Relaxed structures from a DFT study of an O vacancy holding one H in amorphous In-Zn oxide (In:Zn = 1:1)

They can include metastable forms and reference structures, such as a clean host or a free molecule. Learned potentials proposed many of the starting structures, and made any amorphous part.

A periodic cell (HIn36O89Zn36, charge +1), relaxed in r2SCAN:
162
Lattice="12.8171 0 0 0 12.8171 0 0 0 12.8171" pbc="T T T"
O 6.659 0.519 0.041
O 12.743 1.138 0.064
Zn 6.832 7.351 0.119
In 1.882 2.14 0.192
O 1.264 6.023 0.18
O 11.222 6.129 0.273
O 12.684 8.912 0.35
O 4.435 10.44 0.457
O 3.985 2.525 0.559
In 7.989 2.133 0.714
O 9.764 3.329 0.713
O 7.325 9.146 0.796
Zn 11.343 10.156 0.861
O 0.984 11.348 0.942
In 5.44 4.378 1.022
In 6.335 11.392 0.976
Zn 12.787 7.1 1.118
In 3.044 11.898 1.231
Zn 9.519 12.302 1.246
O 6.79 5.907 1.301
O 2.69 7.934 1.325
Zn 2.483 4.934 1.366
Zn 1.275 9.439 1.638
O 1.132 3.585 1.659
In 9.947 5.101 1.689
O 11.261 11.902 1.917
In 0.224 0.21 2.133
O 2.27 0.886 2.075
In 4.188 8.985 2.097
O 6.33 2.723 2.152
O 8.1 11.356 2.168
O 4.918 12.474 2.287
In 4.383 1.751 2.459
O 9.217 6.982 2.537
O 10.482 9.395 2.542
O 3.999 4.689 2.588
In 8.362 9.161 2.57
O 8.739 1.375 2.816
O 2.688 10.32 2.78
O 0.217 7.863 2.921
Zn 7.488 6.051 3.084
O 5.786 9.651 3.131
O 8.532 4.397 3.339
O 11.408 5.061 3.287
O 12.249 1.639 3.523
In 0.235 3.706 3.501
In 11.066 7.599 3.581
Zn 7.513 2.742 3.701
Zn 8.154 12.572 3.727
In 11.267 10.93 3.806
Zn 10.343 1.542 3.938
Zn 5.153 11.4 3.935
Zn 1.667 7.508 4.134
O 0.365 11.772 4.088
O 4.067 2.061 4.413
In 4.061 5.569 4.409
O 6.197 6.426 4.477
O 3.679 7.682 4.509
O 1.823 5.54 4.552
Zn 5.899 8.338 4.586
O 8.081 8.906 4.624
Zn 2.007 10.745 4.57
O 9.983 12.386 4.625
In 9.87 4.867 4.894
O 6.761 12.044 4.897
Zn 0.136 0.648 5.173
Zn 3.43 0.538 5.279
O 11.22 9.445 5.267
O 3.756 11.471 5.29
O 10.172 2.852 5.445
O 10.422 6.781 5.352
O 6.962 2.109 5.513
O 0.305 3.359 5.561
O 1.496 9.056 5.562
Zn 7.334 10.401 5.724
Zn 5.131 2.727 5.862
O 1.752 0.65 6.098
O 4.846 4.609 6.202
O 5.647 9.413 6.192
In 9.451 8.421 6.277
O 8.292 4.82 6.368
In 1.198 4.994 6.504
In 6.652 5.989 6.525
Zn 6.901 0.305 6.571
In 3.284 8.234 6.583
In 10.195 12.067 6.708
O 11.804 0.592 6.826
In 12.613 9.33 6.836
In 8.448 2.821 6.851
In 11.734 2.747 7.04
O 8.85 10.454 6.961
Zn 4.669 11.063 7.021
O 4.344 1.493 7.246
O 8.757 0.661 7.296
O 2.312 6.533 7.437
O 7.822 7.607 7.432
O 5.003 6.956 7.467
In 2.286 1.65 7.774
O 12.35 4.856 7.849
O 10.998 8.198 7.753
O 6.259 11.783 7.835
Zn 6.02 8.64 7.893
O 2.309 3.808 7.996
O 3.531 9.79 7.967
O 11.625 10.981 8.044
In 3.975 5.155 8.161
O 10.084 3.018 8.285
O 0.864 8.763 8.528
O 0.335 2.022 8.611
O 7.224 2.487 8.663
Zn 7.842 10.954 8.667
Zn 5.338 1.93 8.82
In 11.807 6.697 8.934
In 12.6 12.743 8.933
O 2.06 12.596 8.981
Zn 10.772 9.603 9.236
In 9.108 1.394 9.332
In 2.059 10.32 9.344
Zn 1.913 7.223 9.366
In 8.27 7.352 9.501
O 4.878 3.751 9.596
In 0.72 3.853 9.605
O 6.859 5.809 9.697
O 8.851 9.514 9.661
O 9.996 6.07 9.83
O 6.111 8.666 9.761
Zn 10.186 4.171 9.888
O 8.392 12.358 10.014
O 0.549 5.959 10.149
O 3.519 6.185 10.063
O 11.03 0.627 10.209
In 7.043 3.856 10.311
Zn 5.344 6.884 10.257
O 5.109 0.824 10.438
H 3.833 10.972 10.419
Zn 3.361 12.812 10.441
O 11.477 8.294 10.543
O 0.39 11.08 10.532
O 8.976 2.932 10.808
O 2.207 8.66 10.906
Zn 6.746 12.662 10.947
O 11.829 3.752 11.014
Zn 3.612 4.247 11.02
O 1.992 3.219 11.165
Zn 9.984 12.205 11.248
Zn 0.256 9.112 11.28
In 4.913 9.711 11.254
Zn 10.362 7.085 11.657
O 8.438 7.526 11.667
In 8.341 9.63 11.74
O 6.635 10.853 11.657
Zn 12.692 5.206 11.982
Zn 0.706 12.241 12.032
O 5.048 7.777 12.079
O 2.587 0.178 12.162
Zn 5.23 1.745 12.171
In 10.973 2.184 12.15
In 2.978 7.096 12.217
O 6.526 3.306 12.255
O 9.949 10.733 12.441
O 9.499 0.766 12.663
O 3.875 5.204 12.677

A periodic cell (HIn36O89Zn36, charge +1), relaxed in HSE06:
162
Lattice="12.8171 0 0 0 12.8171 0 0 0 12.8171" pbc="T T T"
O 6.678 0.548 0.018
O 12.743 1.149 0.079
Zn 6.85 7.36 0.112
In 1.88 2.145 0.209
O 1.275 6.03 0.188
O 11.227 6.119 0.269
O 12.676 8.921 0.362
O 4.461 10.507 0.412
O 3.979 2.524 0.573
In 7.991 2.161 0.7
O 9.754 3.35 0.702
O 7.333 9.158 0.794
Zn 11.319 10.151 0.869
O 1.003 11.356 0.937
In 6.355 11.45 0.941
In 5.438 4.397 1.037
Zn 12.786 7.102 1.12
In 3.049 11.923 1.222
O 6.758 5.936 1.313
O 2.715 7.967 1.3
Zn 9.538 12.324 1.255
Zn 2.488 4.935 1.381
Zn 1.3 9.447 1.609
O 1.147 3.576 1.69
In 9.967 5.1 1.704
O 11.273 11.898 1.928
In 4.23 9.043 1.971
In 0.234 0.193 2.135
O 2.268 0.882 2.074
O 6.336 2.731 2.136
O 8.09 11.373 2.144
O 4.931 12.48 2.267
In 4.403 1.748 2.451
O 9.243 6.974 2.522
O 10.458 9.415 2.549
O 4.009 4.723 2.605
In 8.34 9.18 2.572
O 2.726 10.327 2.745
O 8.748 1.377 2.815
O 0.19 7.825 2.938
Zn 7.489 6.07 3.084
O 5.767 9.61 3.131
O 8.526 4.412 3.34
O 11.393 4.982 3.294
O 12.25 1.607 3.525
In 0.207 3.655 3.503
In 11.037 7.639 3.59
Zn 7.52 2.748 3.692
Zn 8.167 12.569 3.72
In 11.268 10.928 3.812
Zn 5.172 11.389 3.916
Zn 10.343 1.538 3.956
O 0.372 11.746 4.079
Zn 1.637 7.495 4.174
O 4.105 2.034 4.396
In 4.044 5.559 4.438
O 6.186 6.439 4.481
Zn 2.034 10.719 4.544
O 1.833 5.545 4.602
O 3.667 7.655 4.627
Zn 5.7 8.319 4.601
O 8.153 8.912 4.606
O 9.996 12.376 4.634
In 9.86 4.863 4.889
O 6.782 12.023 4.887
Zn 0.137 0.607 5.177
Zn 3.432 0.538 5.283
O 10.411 6.773 5.333
O 11.231 9.438 5.26
O 3.772 11.472 5.271
O 6.973 2.108 5.515
O 10.165 2.858 5.454
O 0.289 3.356 5.562
O 1.48 9.056 5.564
Zn 7.361 10.36 5.686
Zn 5.135 2.719 5.861
O 1.756 0.674 6.087
O 4.835 4.604 6.206
O 5.691 9.415 6.199
In 9.454 8.407 6.277
O 8.272 4.814 6.353
In 1.192 4.966 6.52
In 6.647 5.994 6.502
Zn 6.929 0.284 6.559
In 3.201 8.211 6.655
In 10.194 12.067 6.713
O 11.802 0.584 6.827
In 12.604 9.336 6.834
In 8.443 2.827 6.853
In 11.727 2.735 7.037
O 8.868 10.451 6.958
Zn 4.691 11.035 7
O 8.773 0.666 7.298
O 4.321 1.516 7.258
O 7.838 7.583 7.442
O 2.296 6.498 7.476
O 5.008 6.921 7.49
O 11.016 8.178 7.737
In 2.271 1.648 7.766
O 12.345 4.843 7.847
O 6.26 11.79 7.836
Zn 6.018 8.604 7.886
O 2.299 3.796 8.011
O 3.539 9.783 7.97
O 11.63 10.978 8.035
In 3.968 5.141 8.168
O 10.083 3.02 8.277
O 0.906 8.777 8.48
O 0.329 2.015 8.606
O 7.224 2.5 8.662
Zn 7.857 10.969 8.653
Zn 5.335 1.946 8.82
In 11.784 6.667 8.922
In 12.596 12.736 8.93
O 2.047 12.598 8.978
Zn 10.766 9.579 9.217
In 9.117 1.408 9.325
Zn 1.883 7.201 9.394
In 2.066 10.305 9.351
In 8.261 7.354 9.513
In 0.707 3.831 9.611
O 4.877 3.765 9.601
O 8.85 9.514 9.664
O 6.874 5.819 9.784
O 9.985 6.065 9.824
O 6.112 8.659 9.76
Zn 10.187 4.161 9.896
O 8.389 12.386 10.003
O 0.517 5.932 10.139
O 3.515 6.178 10.077
O 11.033 0.621 10.191
In 7.039 3.857 10.313
Zn 5.333 6.887 10.266
Zn 3.341 0.024 10.435
O 5.093 0.839 10.441
H 3.82 10.933 10.418
O 11.489 8.276 10.522
O 0.409 11.08 10.53
O 8.958 2.934 10.795
O 2.173 8.629 10.9
Zn 6.734 12.677 10.92
O 11.826 3.736 11.025
Zn 3.595 4.261 11.027
O 1.971 3.234 11.187
In 4.955 9.724 11.23
Zn 9.961 12.236 11.249
Zn 0.243 9.115 11.287
Zn 10.368 7.076 11.648
O 6.659 10.867 11.646
O 8.455 7.552 11.668
In 8.356 9.642 11.742
Zn 12.702 5.209 11.982
Zn 0.717 12.25 12.033
O 5.037 7.816 12.091
O 2.586 0.198 12.164
Zn 5.236 1.77 12.173
In 10.983 2.195 12.177
In 2.981 7.094 12.218
O 6.523 3.328 12.259
O 9.95 10.748 12.43
O 9.512 0.791 12.674
O 3.882 5.212 12.688

A periodic cell (HIn36O89Zn36, charge -1), relaxed in r2SCAN:
162
Lattice="12.8171 0 0 0 12.8171 0 0 0 12.8171" pbc="T T T"
O 12.796 1.116 0.021
O 6.679 0.503 0.124
In 1.936 2.101 0.137
Zn 6.748 7.396 0.099
O 1.256 6.003 0.206
O 11.212 6.136 0.249
O 12.658 8.922 0.38
O 4.011 2.536 0.569
O 4.446 10.388 0.559
In 8.009 2.135 0.713
O 9.795 3.322 0.704
O 7.346 9.139 0.828
Zn 11.329 10.169 0.866
O 1.031 11.357 0.922
In 5.447 4.376 1.008
In 6.326 11.328 1.042
Zn 12.786 7.109 1.107
In 3.092 11.882 1.219
Zn 9.535 12.303 1.239
Zn 2.482 4.896 1.345
O 6.763 5.939 1.281
O 2.668 7.952 1.364
O 1.148 3.538 1.641
Zn 1.284 9.465 1.626
In 9.975 5.102 1.677
O 11.288 11.912 1.913
O 2.303 0.879 2.025
In 0.258 0.217 2.105
O 6.347 2.738 2.158
O 8.138 11.351 2.165
In 4.139 8.954 2.268
O 4.931 12.462 2.351
In 4.414 1.728 2.459
O 9.236 6.99 2.54
O 4.005 4.699 2.562
In 8.392 9.181 2.589
O 10.501 9.416 2.568
O 8.762 1.376 2.812
O 2.665 10.348 2.83
O 0.203 7.857 2.918
Zn 7.497 6.049 3.045
O 5.81 9.689 3.141
O 8.551 4.402 3.305
O 11.421 5.066 3.279
O 12.269 1.657 3.491
In 0.27 3.728 3.486
In 11.075 7.616 3.594
Zn 7.54 2.742 3.693
Zn 8.189 12.553 3.722
In 11.314 10.948 3.818
Zn 10.371 1.549 3.93
Zn 5.154 11.39 4.032
Zn 1.649 7.505 4.111
O 0.395 11.822 4.086
O 4.076 2.088 4.397
In 4.07 5.591 4.371
O 6.221 6.441 4.449
O 3.639 7.686 4.366
O 1.81 5.521 4.507
Zn 6.129 8.366 4.562
Zn 2.035 10.813 4.618
O 10.018 12.404 4.611
O 8.117 8.982 4.65
In 9.868 4.886 4.879
O 6.802 12.042 4.88
Zn 0.167 0.705 5.167
O 11.303 9.461 5.277
Zn 3.483 0.594 5.357
O 10.159 2.87 5.43
O 10.423 6.795 5.353
O 3.773 11.512 5.406
O 6.974 2.123 5.497
O 0.295 3.37 5.54
O 1.539 9.086 5.551
Zn 5.152 2.79 5.827
Zn 7.22 10.437 5.941
O 1.771 0.707 6.11
O 5.555 9.311 6.125
O 4.844 4.661 6.156
O 8.263 4.834 6.316
In 9.498 8.466 6.285
Zn 6.958 0.316 6.522
In 1.196 5.008 6.482
In 6.673 6.074 6.531
In 3.365 8.272 6.48
In 10.222 12.084 6.698
O 11.808 0.618 6.794
In 8.435 2.855 6.853
In 12.697 9.375 6.881
In 11.71 2.777 7.025
O 8.936 10.455 6.963
O 4.336 1.622 7.208
O 8.781 0.686 7.286
Zn 4.483 11.311 7.332
O 2.325 6.562 7.356
O 7.878 7.633 7.4
O 5.021 6.946 7.492
O 6.449 11.576 7.615
O 11.072 8.225 7.741
In 2.265 1.657 7.837
O 12.31 4.904 7.775
Zn 5.79 8.779 7.945
O 2.291 3.833 7.996
O 3.672 9.631 8.027
In 3.978 5.16 8.13
O 11.632 11.01 8.057
O 10.057 3.049 8.285
O 0.25 2.105 8.574
O 7.205 2.485 8.637
O 0.961 8.846 8.558
H 4.138 12.286 8.631
Zn 7.93 10.924 8.696
Zn 5.309 1.897 8.828
In 11.746 6.667 8.916
In 12.596 12.751 8.952
O 1.875 12.777 9.099
Zn 10.818 9.61 9.238
In 9.092 1.405 9.326
Zn 1.883 7.194 9.322
In 8.18 7.403 9.483
O 4.856 3.731 9.583
In 0.693 3.862 9.591
In 2.277 10.191 9.588
O 6.819 5.802 9.686
O 8.912 9.533 9.695
O 9.928 6.069 9.807
O 6.231 8.661 9.754
Zn 10.139 4.176 9.915
O 3.512 6.174 10.013
O 8.402 12.364 10.024
O 0.506 5.932 10.114
O 11.019 0.643 10.212
Zn 5.314 6.942 10.228
In 6.997 3.851 10.296
Zn 3.521 12.606 10.299
O 5.219 0.85 10.478
O 11.44 8.248 10.534
O 0.405 10.999 10.569
O 8.932 2.926 10.806
O 11.799 3.762 11.016
Zn 3.592 4.287 10.983
O 2.03 8.449 10.976
Zn 6.802 12.659 11.04
O 1.963 3.276 11.178
In 4.774 9.847 11.212
Zn 10.001 12.191 11.241
Zn 0.181 9.094 11.289
Zn 10.3 7.06 11.634
O 8.395 7.523 11.663
In 8.307 9.624 11.748
O 6.607 10.844 11.698
Zn 12.701 5.211 11.97
O 5.021 7.837 12.022
Zn 0.835 12.214 11.972
O 2.719 0.143 12.082
In 11.013 2.161 12.142
Zn 5.243 1.726 12.193
O 6.54 3.306 12.265
In 2.991 7.107 12.269
O 9.931 10.731 12.446
O 9.523 0.766 12.658
O 3.881 5.21 12.662

A periodic cell (HIn36O89Zn36, charge -1), relaxed in HSE06:
162
Lattice="12.8171 0 0 0 12.8171 0 0 0 12.8171" pbc="T T T"
O 12.802 1.118 0.03
O 6.687 0.504 0.102
Zn 6.784 7.388 0.102
In 1.937 2.094 0.156
O 1.263 5.996 0.225
O 11.213 6.128 0.245
O 12.647 8.928 0.383
O 4.008 2.525 0.586
O 4.465 10.406 0.561
In 8.002 2.145 0.69
O 9.78 3.332 0.693
O 7.369 9.139 0.83
Zn 11.31 10.169 0.874
O 1.045 11.363 0.91
In 5.445 4.37 1.008
In 6.334 11.352 1.024
Zn 12.785 7.11 1.105
In 3.098 11.889 1.221
O 6.761 5.921 1.27
Zn 9.55 12.325 1.253
Zn 2.489 4.879 1.363
O 2.684 7.969 1.367
Zn 1.297 9.473 1.591
O 1.161 3.521 1.668
In 9.988 5.096 1.682
O 11.297 11.907 1.928
O 2.299 0.866 2.032
In 0.268 0.2 2.103
O 6.351 2.729 2.142
O 8.13 11.363 2.15
In 4.144 8.985 2.25
O 4.941 12.464 2.336
In 4.424 1.714 2.459
O 9.256 6.983 2.521
O 4.027 4.727 2.571
In 8.384 9.204 2.595
O 10.485 9.436 2.589
O 8.772 1.368 2.806
O 2.666 10.353 2.814
O 0.176 7.83 2.927
Zn 7.498 6.049 3.029
O 5.803 9.678 3.141
O 8.554 4.409 3.299
O 11.409 5.008 3.281
O 12.271 1.633 3.489
In 0.244 3.688 3.483
In 11.053 7.639 3.586
Zn 7.553 2.741 3.676
Zn 8.201 12.545 3.721
In 11.323 10.953 3.833
Zn 10.373 1.544 3.94
Zn 5.171 11.398 4.025
Zn 1.634 7.5 4.119
O 0.399 11.819 4.087
O 4.089 2.044 4.389
In 4.067 5.607 4.378
O 6.229 6.456 4.444
O 3.636 7.689 4.4
O 1.826 5.535 4.533
Zn 6.118 8.38 4.578
O 8.13 8.984 4.641
Zn 2.043 10.799 4.61
O 10.027 12.398 4.622
In 9.856 4.899 4.869
O 6.817 12.039 4.884
Zn 0.177 0.697 5.179
O 10.4 6.81 5.322
O 11.311 9.489 5.301
Zn 3.47 0.593 5.405
O 10.151 2.89 5.422
O 3.778 11.51 5.385
O 6.982 2.13 5.493
O 0.314 3.355 5.528
O 1.526 9.088 5.563
Zn 5.15 2.786 5.809
Zn 7.23 10.44 5.957
O 4.832 4.657 6.135
O 1.758 0.674 6.167
O 5.597 9.324 6.151
O 8.25 4.827 6.291
In 9.504 8.476 6.284
Zn 6.976 0.317 6.521
In 1.188 5.007 6.476
In 6.691 6.09 6.506
In 3.324 8.235 6.485
In 10.229 12.089 6.704
O 11.793 0.638 6.795
In 8.426 2.864 6.849
In 12.706 9.386 6.905
In 11.683 2.824 6.995
O 8.947 10.466 6.97
O 4.312 1.639 7.209
O 8.797 0.694 7.286
Zn 4.489 11.263 7.303
O 2.34 6.535 7.355
O 7.925 7.6 7.405
O 5.045 6.912 7.479
O 6.434 11.607 7.639
O 12.274 4.965 7.688
O 11.083 8.236 7.73
In 2.244 1.723 7.827
O 2.274 3.858 8.011
Zn 5.723 8.753 7.975
O 3.7 9.56 8.019
In 3.987 5.152 8.114
O 11.657 11.034 8.065
O 10.039 3.07 8.27
O 0.185 2.188 8.52
O 1 8.818 8.543
O 7.203 2.488 8.625
H 3.967 12.206 8.591
Zn 7.934 10.947 8.696
Zn 5.307 1.905 8.819
In 12.591 0.005 8.905
In 11.722 6.658 8.888
O 1.811 0.232 9.24
Zn 10.809 9.604 9.225
In 9.1 1.424 9.314
Zn 1.867 7.13 9.325
In 8.168 7.406 9.488
O 4.857 3.734 9.572
In 0.684 3.838 9.619
In 2.355 10.059 9.649
O 8.907 9.548 9.7
O 6.842 5.795 9.755
O 9.927 6.071 9.801
O 6.238 8.628 9.769
Zn 10.136 4.173 9.923
O 3.524 6.147 9.997
O 8.391 12.4 10.019
O 0.464 5.889 10.087
O 11.021 0.643 10.193
In 6.99 3.838 10.292
Zn 5.318 6.911 10.259
Zn 3.456 12.664 10.285
O 5.186 0.839 10.46
O 11.45 8.242 10.512
O 0.534 10.961 10.551
O 8.91 2.929 10.789
O 11.79 3.746 11.036
Zn 3.58 4.288 10.972
O 2.005 8.354 10.992
Zn 6.772 12.652 11.015
O 1.946 3.289 11.209
In 4.807 9.813 11.236
Zn 9.974 12.223 11.24
Zn 0.18 9.093 11.286
Zn 10.31 7.056 11.618
O 8.414 7.547 11.657
O 6.615 10.836 11.695
In 8.322 9.632 11.752
Zn 0.882 12.213 11.948
Zn 12.705 5.215 11.972
O 5.025 7.821 12.048
O 2.749 0.152 12.119
Zn 5.234 1.715 12.19
In 11.028 2.163 12.17
O 6.526 3.295 12.256
In 3.003 7.087 12.3
O 9.934 10.746 12.436
O 9.536 0.786 12.667
O 3.884 5.195 12.663

A periodic cell (HIn36O89Zn36, charge +1), relaxed in r2SCAN:
162
Lattice="12.8171 0 0 0 12.8171 0 0 0 12.8171" pbc="T T T"
O 12.796 1.128 0.12
Zn 6.74 7.419 0.091
In 1.915 2.154 0.216
O 1.28 6.028 0.189
O 11.245 6.13 0.288
In 7.973 2.24 0.377
O 12.636 8.971 0.412
O 4.471 10.514 0.506
O 4.007 2.559 0.552
O 9.783 3.321 0.63
O 7.346 9.181 0.794
Zn 11.247 10.207 0.882
In 6.396 11.459 0.94
In 5.442 4.405 0.989
O 1.037 11.37 1.007
Zn 0.022 7.151 1.078
O 6.714 5.988 1.295
O 2.705 7.965 1.348
In 3.088 11.947 1.285
Zn 2.488 4.938 1.357
Zn 9.538 12.669 1.537
O 1.125 3.599 1.665
In 9.972 5.048 1.668
Zn 1.288 9.477 1.66
O 11.261 11.926 1.926
O 6.427 2.746 2.036
O 2.312 0.928 2.114
In 4.227 9.023 2.067
In 0.269 0.212 2.184
O 8.13 11.411 2.175
O 4.994 12.529 2.289
In 4.459 1.801 2.443
O 9.226 6.966 2.426
O 4.005 4.639 2.576
In 8.37 9.218 2.567
O 10.505 9.391 2.632
O 8.854 1.334 2.841
O 2.743 10.339 2.814
O 0.245 7.878 2.93
Zn 7.513 6.064 3.033
O 5.821 9.651 3.142
O 8.585 4.422 3.335
O 11.428 5.081 3.28
In 11.073 7.465 3.408
In 0.275 3.702 3.526
O 12.281 1.64 3.555
Zn 7.594 2.73 3.588
In 11.297 10.947 3.828
Zn 8.151 12.589 3.801
Zn 5.155 11.411 3.907
Zn 10.394 1.522 4.053
Zn 1.684 7.501 4.136
O 0.401 11.777 4.09
O 4.13 2.094 4.392
In 4.068 5.526 4.393
O 6.217 6.405 4.442
O 3.694 7.645 4.501
O 1.833 5.523 4.559
Zn 5.854 8.304 4.558
O 8.143 8.888 4.608
Zn 2.03 10.743 4.589
O 9.988 12.395 4.651
In 9.906 4.906 4.917
O 6.74 12.049 4.926
Zn 0.147 0.626 5.216
Zn 3.45 0.596 5.276
O 10.486 6.865 5.284
O 3.77 11.507 5.285
O 7.039 2.109 5.439
O 10.22 2.89 5.476
O 0.298 3.358 5.579
O 1.528 9.064 5.607
O 11.187 9.858 5.588
Zn 7.366 10.376 5.632
Zn 5.213 2.704 5.849
O 1.778 0.675 6.099
O 5.668 9.43 6.142
O 4.872 4.587 6.193
In 9.534 8.475 6.264
O 8.351 4.822 6.388
In 1.189 4.984 6.518
In 6.663 5.929 6.472
Zn 6.963 0.302 6.59
In 3.3 8.184 6.564
In 10.244 11.948 6.72
In 8.486 2.799 6.829
O 11.817 0.545 6.854
Zn 4.757 11.122 6.925
In 12.676 9.418 6.973
O 8.77 10.43 6.986
In 11.742 2.709 7.081
O 4.335 1.492 7.196
O 8.81 0.629 7.284
O 5.017 6.961 7.382
O 7.907 7.534 7.39
O 2.283 6.542 7.452
Zn 6.252 8.556 7.746
In 2.284 1.626 7.812
O 12.326 4.832 7.844
O 11.06 8.18 7.776
O 6.227 11.86 7.887
O 2.302 3.802 8.002
O 3.635 9.782 7.986
In 3.97 5.165 8.143
O 11.544 10.999 8.235
O 10.075 2.983 8.332
O 0.317 2.017 8.643
O 7.193 2.483 8.582
O 1.032 8.925 8.575
H 4.365 9.438 8.601
Zn 7.783 10.936 8.662
Zn 5.314 1.883 8.781
In 11.76 6.619 8.948
O 2.024 12.635 9.035
In 12.59 12.73 9.038
In 9.081 1.355 9.329
Zn 10.689 9.572 9.305
Zn 1.862 7.237 9.399
In 8.343 7.242 9.472
O 5.619 8.909 9.49
O 4.84 3.735 9.55
In 0.721 3.84 9.618
O 6.76 5.893 9.614
O 8.722 9.406 9.615
In 2.168 10.358 9.632
O 9.979 5.969 9.872
Zn 10.153 4.066 9.981
O 3.514 6.204 10.022
O 8.403 12.312 10.01
O 0.523 5.932 10.148
In 6.953 3.904 10.188
Zn 5.279 7.078 10.163
O 11.012 0.677 10.3
O 5.077 0.802 10.395
O 11.422 8.222 10.542
Zn 3.405 12.626 10.489
O 0.351 11.099 10.63
O 8.806 2.889 10.822
Zn 6.714 12.637 10.868
O 11.823 3.726 11.045
Zn 3.603 4.305 10.998
O 2.04 8.555 11.002
O 1.981 3.28 11.211
In 4.714 9.949 11.213
Zn 0.131 9.133 11.323
Zn 9.969 12.183 11.307
O 8.379 7.489 11.638
O 6.603 10.844 11.624
Zn 10.311 7.066 11.711
In 8.302 9.61 11.715
Zn 12.709 5.191 12
O 5.032 7.932 11.99
Zn 5.164 1.756 12.099
O 6.423 3.383 12.141
Zn 0.754 12.239 12.097
O 2.633 0.204 12.199
In 11.068 2.1 12.162
In 3.003 7.132 12.24
O 10.052 10.554 12.231
O 9.519 0.75 12.68
O 3.884 5.253 12.666
O 6.655 0.569 12.752

A periodic cell (HIn36O89Zn36, charge +1), relaxed in HSE06:
162
Lattice="12.8171 0 0 0 12.8171 0 0 0 12.8171" pbc="T T T"
O 12.803 1.132 0.139
Zn 6.762 7.421 0.087
In 1.914 2.157 0.242
O 1.283 6.034 0.209
In 7.982 2.293 0.259
O 11.242 6.121 0.284
O 12.63 8.98 0.429
O 4.496 10.582 0.464
O 4.001 2.556 0.568
O 9.781 3.34 0.609
O 7.361 9.189 0.79
Zn 11.225 10.213 0.885
In 6.417 11.526 0.9
In 5.435 4.418 0.999
O 1.054 11.376 1.006
Zn 0.008 7.152 1.088
O 6.703 5.992 1.291
O 2.732 7.999 1.333
In 3.093 11.969 1.279
Zn 2.485 4.939 1.378
Zn 1.314 9.481 1.633
Zn 9.557 12.725 1.563
O 1.135 3.589 1.7
In 9.984 5.041 1.681
O 11.263 11.927 1.944
O 6.437 2.752 2
In 4.267 9.082 1.958
O 2.307 0.919 2.114
O 8.121 11.437 2.146
In 0.277 0.19 2.196
O 5.013 12.534 2.269
In 4.498 1.793 2.432
O 9.246 6.948 2.414
O 4.015 4.686 2.588
In 8.356 9.255 2.565
O 10.493 9.401 2.629
O 2.781 10.349 2.784
O 8.886 1.326 2.895
O 0.212 7.835 2.949
Zn 7.507 6.077 3.027
O 5.809 9.612 3.14
O 8.577 4.433 3.334
O 11.412 5.025 3.289
In 11.038 7.487 3.422
In 0.24 3.662 3.532
O 12.287 1.61 3.564
Zn 7.61 2.726 3.554
In 11.303 10.929 3.837
Zn 8.176 12.57 3.808
Zn 5.182 11.402 3.889
Zn 10.41 1.507 4.107
O 0.407 11.748 4.086
Zn 1.644 7.487 4.18
O 4.167 2.07 4.367
In 4.044 5.522 4.418
O 6.204 6.427 4.439
O 1.835 5.524 4.607
O 3.668 7.622 4.604
Zn 5.67 8.294 4.57
O 8.247 8.917 4.586
Zn 2.061 10.721 4.569
O 10.012 12.364 4.673
In 9.889 4.898 4.911
O 6.767 12.019 4.921
Zn 0.151 0.586 5.225
Zn 3.461 0.598 5.283
O 10.474 6.845 5.278
O 3.793 11.51 5.266
O 7.048 2.105 5.439
O 10.212 2.899 5.502
O 0.271 3.358 5.583
O 1.515 9.063 5.613
O 11.218 9.82 5.58
Zn 7.402 10.336 5.613
Zn 5.218 2.704 5.835
O 1.785 0.701 6.084
O 5.724 9.428 6.143
O 4.863 4.587 6.188
In 9.554 8.466 6.266
O 8.321 4.815 6.369
In 6.653 5.94 6.442
In 1.174 4.956 6.533
Zn 6.99 0.288 6.572
In 3.219 8.16 6.635
In 10.251 11.95 6.735
In 8.473 2.806 6.831
O 11.816 0.545 6.859
Zn 4.788 11.092 6.902
In 12.68 9.419 6.986
O 8.802 10.426 6.99
In 11.728 2.706 7.091
O 4.309 1.518 7.194
O 8.826 0.635 7.29
O 5.007 6.935 7.388
O 7.92 7.52 7.395
O 2.257 6.507 7.484
Zn 6.243 8.519 7.741
In 2.263 1.629 7.799
O 12.316 4.821 7.847
O 11.086 8.16 7.772
O 6.239 11.866 7.878
O 2.287 3.792 8.014
O 3.664 9.767 7.974
In 3.956 5.155 8.14
O 11.559 10.996 8.233
O 10.06 2.988 8.34
O 1.095 8.937 8.537
O 0.302 2.02 8.64
O 7.187 2.494 8.577
H 4.384 9.429 8.593
Zn 7.805 10.951 8.649
Zn 5.304 1.893 8.768
In 11.737 6.589 8.944
O 2 12.659 9.03
In 12.59 12.726 9.044
In 9.083 1.367 9.324
Zn 10.686 9.552 9.293
Zn 1.839 7.212 9.429
O 4.826 3.747 9.54
In 8.337 7.246 9.476
O 5.626 8.896 9.491
In 0.709 3.82 9.63
O 8.722 9.404 9.617
O 6.767 5.907 9.665
In 2.19 10.334 9.663
O 9.964 5.965 9.867
Zn 10.142 4.058 10.006
O 3.511 6.194 10.024
O 8.4 12.34 10.003
O 0.493 5.903 10.144
In 6.922 3.915 10.165
Zn 5.264 7.077 10.176
O 11.017 0.679 10.297
O 5.056 0.818 10.387
O 11.431 8.208 10.53
Zn 3.368 12.676 10.473
O 0.376 11.096 10.631
O 8.758 2.891 10.819
Zn 6.689 12.642 10.829
Zn 3.581 4.316 11.001
O 2.012 8.517 11.01
O 11.815 3.711 11.057
O 1.96 3.286 11.233
In 4.734 9.949 11.191
Zn 0.12 9.131 11.338
Zn 9.945 12.207 11.315
O 8.389 7.512 11.632
O 6.613 10.854 11.611
Zn 10.313 7.064 11.708
In 8.307 9.619 11.712
Zn 12.712 5.197 12.005
O 5.02 7.954 12.009
Zn 5.16 1.776 12.095
O 6.393 3.416 12.118
Zn 0.769 12.243 12.102
O 2.634 0.223 12.204
In 11.096 2.096 12.182
O 10.05 10.561 12.213
In 2.999 7.128 12.254
O 6.675 0.604 12.707
O 9.535 0.779 12.687
O 3.88 5.255 12.673
